Relaxed structures from a DFT study of the reaction TiCl4 → TiCl3* + Cl* (dissociative adsorption) on bare W(110)

They can include metastable forms and reference structures, such as a clean host or a free molecule. Learned potentials proposed many of the starting structures, and made any amorphous part.

A slab (Cl4TiW64), relaxed in r2SCAN+rVV10 with the first 32 atoms held:
69
Lattice="10.9511 0 0 -3.6504 10.3248 0 0 0 27.5" pbc="T T F"
W 0.913 1.291 6
W 3.65 1.291 6
W 6.388 1.291 6
W 9.126 1.291 6
W 0 3.872 6
W 2.738 3.872 6
W 5.475 3.872 6
W 8.213 3.872 6
W -0.913 6.453 6
W 1.825 6.453 6
W 4.563 6.453 6
W 7.301 6.453 6
W -1.825 9.034 6
W 0.913 9.034 6
W 3.65 9.034 6
W 6.388 9.034 6
W 0 0 8.235
W 2.738 0 8.235
W 5.476 0 8.235
W 8.213 0 8.235
W -0.913 2.581 8.235
W 1.825 2.581 8.235
W 4.563 2.581 8.235
W 7.301 2.581 8.235
W -1.825 5.162 8.235
W 0.913 5.162 8.235
W 3.65 5.162 8.235
W 6.388 5.162 8.235
W -2.738 7.744 8.235
W 0 7.744 8.235
W 2.738 7.744 8.235
W 5.475 7.744 8.235
W 0.909 1.29 10.479
W 3.637 1.265 10.46
W 6.383 1.289 10.483
W 9.11 1.299 10.479
W -0.006 3.873 10.474
W 2.74 3.869 10.474
W 5.476 3.877 10.464
W 8.202 3.885 10.484
W -0.901 6.45 10.471
W 1.841 6.446 10.477
W 4.578 6.444 10.488
W 7.308 6.464 10.46
W -1.838 9.028 10.477
W 0.913 9.032 10.485
W 3.65 9.032 10.478
W 6.379 9.044 10.472
W 0.006 0.024 12.641
W 8.214 0.006 12.635
W 1.762 2.611 12.618
W 4.525 2.566 12.613
W 10.028 2.58 12.633
W -1.787 5.17 12.627
W 0.91 5.166 12.634
W 0.017 7.733 12.629
W 2.732 7.734 12.63
W -2.716 7.774 12.586
W 5.462 7.787 12.631
W 2.717 0.015 12.658
W 7.288 2.596 12.745
W 6.414 5.203 12.696
W 1.87 10.275 12.654
W 3.656 5.116 12.771
Cl 4.236 0.912 14.589
Ti 5.432 3.826 14.794
Cl 6.768 5.769 15.118
Cl 7.248 2.395 15.276
Cl 3.468 5.042 15.312

A slab (Cl4TiW64), relaxed in r2SCAN+rVV10 with the first 32 atoms held:
69
Lattice="10.9511 0 0 -3.6504 10.3248 0 0 0 27.5" pbc="T T F"
W 0.913 1.291 6
W 3.65 1.291 6
W 6.388 1.291 6
W 9.126 1.291 6
W 0 3.872 6
W 2.738 3.872 6
W 5.475 3.872 6
W 8.213 3.872 6
W -0.913 6.453 6
W 1.825 6.453 6
W 4.563 6.453 6
W 7.301 6.453 6
W -1.825 9.034 6
W 0.913 9.034 6
W 3.65 9.034 6
W 6.388 9.034 6
W 0 0 8.235
W 2.738 0 8.235
W 5.476 0 8.235
W 8.213 0 8.235
W -0.913 2.581 8.235
W 1.825 2.581 8.235
W 4.563 2.581 8.235
W 7.301 2.581 8.235
W -1.825 5.162 8.235
W 0.913 5.162 8.235
W 3.65 5.162 8.235
W 6.388 5.162 8.235
W -2.738 7.744 8.235
W 0 7.744 8.235
W 2.738 7.744 8.235
W 5.475 7.744 8.235
W 0.917 1.268 10.471
W 3.646 1.313 10.471
W 6.372 1.299 10.495
W 9.141 1.282 10.494
W -0.001 3.875 10.477
W 2.751 3.883 10.467
W 5.479 3.873 10.475
W 8.213 3.868 10.468
W -0.901 6.444 10.477
W 7.3 6.45 10.48
W 1.814 6.462 10.477
W 4.564 6.456 10.48
W -1.838 9.023 10.467
W 0.913 9.031 10.477
W 3.651 9.038 10.469
W 6.385 9.034 10.475
W 1.842 2.619 12.608
W 7.298 2.593 12.634
W 10 2.601 12.618
W 3.675 5.186 12.601
W 6.394 5.153 12.634
W 9.117 5.158 12.631
W 2.747 7.748 12.631
W 8.188 7.721 12.601
W 5.47 7.753 12.635
W -0.93 10.289 12.607
W 1.863 10.305 12.619
W 4.565 10.314 12.635
W 0.888 5.189 12.687
W 0.024 7.717 12.685
W 0.009 0.001 12.78
W 4.555 2.581 12.779
Ti 2.284 1.293 14.797
Cl 1.197 3.581 14.892
Cl -0.271 9.332 14.888
Cl 0.174 0.247 15.291
Cl 4.395 2.336 15.29

A slab (Cl4TiW64), relaxed in r2SCAN+rVV10 with the first 32 atoms held:
69
Lattice="10.9511 0 0 -3.6504 10.3248 0 0 0 27.5" pbc="T T F"
W 0.913 1.291 6
W 3.65 1.291 6
W 6.388 1.291 6
W 9.126 1.291 6
W 0 3.872 6
W 2.738 3.872 6
W 5.476 3.872 6
W 8.213 3.872 6
W -0.913 6.453 6
W 1.825 6.453 6
W 4.563 6.453 6
W 7.301 6.453 6
W -1.825 9.034 6
W 0.913 9.034 6
W 3.65 9.034 6
W 6.388 9.034 6
W 0 0 8.235
W 2.738 0 8.235
W 5.476 0 8.235
W 8.213 0 8.235
W -0.913 2.581 8.235
W 1.825 2.581 8.235
W 4.563 2.581 8.235
W 7.301 2.581 8.235
W -1.825 5.162 8.235
W 0.913 5.162 8.235
W 3.65 5.162 8.235
W 6.388 5.162 8.235
W -2.738 7.744 8.235
W 0 7.744 8.235
W 2.738 7.744 8.235
W 5.476 7.744 8.235
W 0.905 1.28 10.461
W 3.634 1.297 10.484
W 6.375 1.302 10.479
W 9.114 1.296 10.472
W 0.013 3.861 10.488
W 2.733 3.871 10.463
W 5.475 3.878 10.484
W 8.216 3.872 10.478
W -0.901 6.44 10.477
W 1.828 6.451 10.475
W 4.582 6.475 10.46
W 7.303 6.453 10.485
W -1.818 9.025 10.471
W 0.909 9.039 10.475
W 3.649 9.038 10.479
W 6.39 9.048 10.477
W 5.472 0.011 12.634
W 7.296 2.578 12.635
W 9.994 2.58 12.631
W -1.818 5.17 12.63
W 3.653 5.206 12.613
W -2.723 7.731 12.63
W -0.004 7.743 12.634
W 2.687 7.794 12.62
W -0.907 10.287 12.628
W 4.542 10.31 12.641
W 7.278 10.294 12.585
W 1.797 2.544 12.695
W 4.546 2.588 12.746
W 6.45 5.137 12.654
W 5.454 7.758 12.657
W 0.958 5.171 12.77
Cl 5.117 6.031 14.588
Ti 2.762 3.925 14.794
Cl 1.384 2.013 15.121
Cl 4.72 2.696 15.278
Cl 0.966 5.375 15.314

A slab (Cl4TiW64), relaxed in r2SCAN+rVV10 with the first 32 atoms held:
69
Lattice="10.9511 0 0 -3.6504 10.3248 0 0 0 27.5" pbc="T T F"
W 0.913 1.291 6
W 3.65 1.291 6
W 6.388 1.291 6
W 9.126 1.291 6
W 0 3.872 6
W 2.738 3.872 6
W 5.475 3.872 6
W 8.213 3.872 6
W -0.913 6.453 6
W 1.825 6.453 6
W 4.563 6.453 6
W 7.301 6.453 6
W -1.825 9.034 6
W 0.913 9.034 6
W 3.65 9.034 6
W 6.388 9.034 6
W 0 0 8.235
W 2.738 0 8.235
W 5.476 0 8.235
W 8.213 0 8.235
W -0.913 2.581 8.235
W 1.825 2.581 8.235
W 4.563 2.581 8.235
W 7.301 2.581 8.235
W -1.825 5.162 8.235
W 0.913 5.162 8.235
W 3.65 5.162 8.235
W 6.388 5.162 8.235
W -2.738 7.744 8.235
W 0 7.744 8.235
W 2.738 7.744 8.235
W 5.475 7.744 8.235
W 0.911 1.29 10.481
W 3.633 1.271 10.466
W 6.381 1.292 10.48
W 9.115 1.303 10.474
W 0 3.872 10.468
W 2.744 3.864 10.488
W 5.476 3.872 10.466
W 8.207 3.88 10.488
W 1.836 6.44 10.475
W -0.911 6.454 10.481
W 4.57 6.451 10.48
W 7.318 6.472 10.466
W -1.825 9.034 10.463
W 0.912 9.03 10.477
W 3.65 9.034 10.475
W 6.389 9.039 10.477
W 8.218 0.008 12.636
W 10.032 2.574 12.624
W 0.919 5.17 12.625
W 6.377 5.197 12.649
W 2.734 7.735 12.636
W 0.022 7.759 12.627
W 5.426 7.788 12.632
W 8.191 7.767 12.644
W -0.89 10.301 12.643
W 1.875 10.281 12.632
W 7.279 10.309 12.628
W 4.575 2.547 12.65
W 1.752 2.615 12.652
W -1.753 5.129 12.653
W 7.271 2.572 12.769
W 3.681 5.172 12.769
Cl 3.028 1.67 14.566
Cl 7.921 6.071 14.566
Ti 5.477 3.872 14.738
Cl 7.372 2.643 15.336
Cl 3.581 5.101 15.339

A slab (Cl4TiW64), relaxed in r2SCAN+rVV10 with the first 32 atoms held:
69
Lattice="10.9511 0 0 -3.6504 10.3248 0 0 0 27.5" pbc="T T F"
W 0.913 1.291 6
W 3.65 1.291 6
W 6.388 1.291 6
W 9.126 1.291 6
W 0 3.872 6
W 2.738 3.872 6
W 5.475 3.872 6
W 8.213 3.872 6
W -0.913 6.453 6
W 1.825 6.453 6
W 4.563 6.453 6
W 7.301 6.453 6
W -1.825 9.034 6
W 0.913 9.034 6
W 3.65 9.034 6
W 6.388 9.034 6
W 0 0 8.235
W 2.738 0 8.235
W 5.476 0 8.235
W 8.213 0 8.235
W -0.913 2.581 8.235
W 1.825 2.581 8.235
W 4.563 2.581 8.235
W 7.301 2.581 8.235
W -1.825 5.162 8.235
W 0.913 5.162 8.235
W 3.65 5.162 8.235
W 6.388 5.162 8.235
W -2.738 7.744 8.235
W 0 7.744 8.235
W 2.738 7.744 8.235
W 5.475 7.744 8.235
W 8.22 3.887 10.45
W 0.908 1.286 10.464
W 3.658 1.287 10.489
W 6.397 1.279 10.475
W 9.125 1.295 10.476
W 0.006 3.863 10.486
W 2.741 3.868 10.492
W 5.472 3.877 10.483
W 1.832 6.447 10.48
W -0.907 6.458 10.481
W 4.563 6.465 10.467
W 7.299 6.456 10.476
W -1.831 9.034 10.472
W 0.912 9.034 10.467
W 3.635 9.046 10.485
W 6.373 9.043 10.482
W 0.013 0.009 12.618
W -0.891 2.594 12.635
W 7.318 2.612 12.637
W 9.111 5.15 12.631
W 0.862 5.188 12.646
W 6.393 5.175 12.637
W -0.016 7.725 12.612
W 2.729 7.705 12.62
W 5.466 7.731 12.621
W 8.195 7.741 12.636
W -0.941 10.311 12.62
W 1.823 2.581 12.67
W 4.647 2.564 12.662
W 3.648 5.178 12.674
W 1.79 10.301 12.732
W 8.213 0.015 12.756
Cl 3.306 3.467 14.563
Ti 6.717 1.491 14.951
Cl 1.347 10.258 15.202
Cl 4.836 10.321 15.257
Cl 6.66 3.132 16.44

A slab (Cl4TiW64), relaxed in r2SCAN+rVV10 with the first 32 atoms held:
69
Lattice="10.9511 0 0 -3.6504 10.3248 0 0 0 27.5" pbc="T T F"
W 0.913 1.291 6
W 3.65 1.291 6
W 6.388 1.291 6
W 9.126 1.291 6
W 0 3.872 6
W 2.738 3.872 6
W 5.475 3.872 6
W 8.213 3.872 6
W -0.913 6.453 6
W 1.825 6.453 6
W 4.563 6.453 6
W 7.301 6.453 6
W -1.825 9.034 6
W 0.913 9.034 6
W 3.65 9.034 6
W 6.388 9.034 6
W 0 0 8.235
W 2.738 0 8.235
W 5.476 0 8.235
W 8.213 0 8.235
W -0.913 2.581 8.235
W 1.825 2.581 8.235
W 4.563 2.581 8.235
W 7.301 2.581 8.235
W -1.825 5.162 8.235
W 0.913 5.162 8.235
W 3.65 5.162 8.235
W 6.388 5.162 8.235
W -2.738 7.744 8.235
W 0 7.744 8.235
W 2.738 7.744 8.235
W 5.475 7.744 8.235
W 0.917 1.295 10.482
W 3.65 1.272 10.482
W 6.388 1.282 10.465
W 9.122 1.291 10.471
W 0.006 3.872 10.482
W 2.744 3.875 10.476
W 5.49 3.891 10.457
W 8.216 3.872 10.491
W -0.9 6.454 10.467
W 1.832 6.451 10.477
W 4.562 6.456 10.474
W 7.311 6.454 10.493
W -1.827 9.029 10.474
W 0.905 9.036 10.479
W 3.639 9.04 10.483
W 6.384 9.036 10.47
W 8.225 0.016 12.624
W -0.873 2.555 12.626
W 4.583 2.608 12.604
W 0.902 5.136 12.635
W -0.005 7.728 12.627
W 2.742 7.728 12.624
W 5.48 7.739 12.64
W 8.21 7.746 12.621
W 7.272 10.32 12.623
W 1.825 2.584 12.705
W 7.332 2.565 12.653
W -1.794 5.162 12.686
W 3.649 5.157 12.66
W 6.331 5.201 12.652
W -0.893 10.276 12.673
W 5.466 0.003 12.754
Cl 7.634 4.281 14.559
Cl 1.873 0.95 14.901
Ti 4.12 1.633 14.918
Cl 2.041 10.276 15.275
Cl 4.504 3.212 16.434

A slab (Cl4TiW64), relaxed in r2SCAN+rVV10 with the first 32 atoms held:
69
Lattice="10.9511 0 0 -3.6504 10.3248 0 0 0 27.5" pbc="T T F"
W 0.913 1.291 6
W 3.65 1.291 6
W 6.388 1.291 6
W 9.126 1.291 6
W 0 3.872 6
W 2.738 3.872 6
W 5.476 3.872 6
W 8.213 3.872 6
W -0.913 6.453 6
W 1.825 6.453 6
W 4.563 6.453 6
W 7.301 6.453 6
W -1.825 9.034 6
W 0.913 9.034 6
W 3.65 9.034 6
W 6.388 9.034 6
W 0 0 8.235
W 2.738 0 8.235
W 5.476 0 8.235
W 8.213 0 8.235
W -0.913 2.581 8.235
W 1.825 2.581 8.235
W 4.563 2.581 8.235
W 7.301 2.581 8.235
W -1.825 5.162 8.235
W 0.913 5.162 8.235
W 3.65 5.162 8.235
W 6.388 5.162 8.235
W -2.738 7.744 8.235
W 0 7.744 8.235
W 2.738 7.744 8.235
W 5.476 7.744 8.235
W 0.912 1.288 10.483
W 3.633 1.271 10.466
W 6.383 1.294 10.48
W 9.114 1.299 10.472
W 0.003 3.87 10.473
W 2.742 3.862 10.489
W 5.482 3.867 10.462
W 8.208 3.875 10.48
W 1.839 6.443 10.476
W -0.909 6.454 10.476
W 4.574 6.452 10.489
W 7.313 6.475 10.466
W -1.814 9.026 10.46
W 0.913 9.03 10.476
W 3.653 9.032 10.473
W 6.39 9.036 10.483
W 8.224 0.002 12.627
W 10.936 0.011 12.617
W 4.574 2.549 12.649
W 10.041 2.57 12.628
W -1.759 5.127 12.628
W 0.928 5.166 12.633
W 6.422 5.163 12.648
W -2.71 7.731 12.646
W -0.003 7.746 12.639
W 2.74 7.728 12.633
W -0.891 10.303 12.645
W 1.881 10.274 12.628
W 1.767 2.608 12.659
W 3.661 5.155 12.745
W 5.43 7.789 12.659
W 7.286 2.592 12.785
Cl 3.047 1.66 14.572
Cl 6.751 6.9 14.572
Ti 5.524 3.838 14.737
Cl 3.678 5.147 15.319
Cl 7.36 2.541 15.368
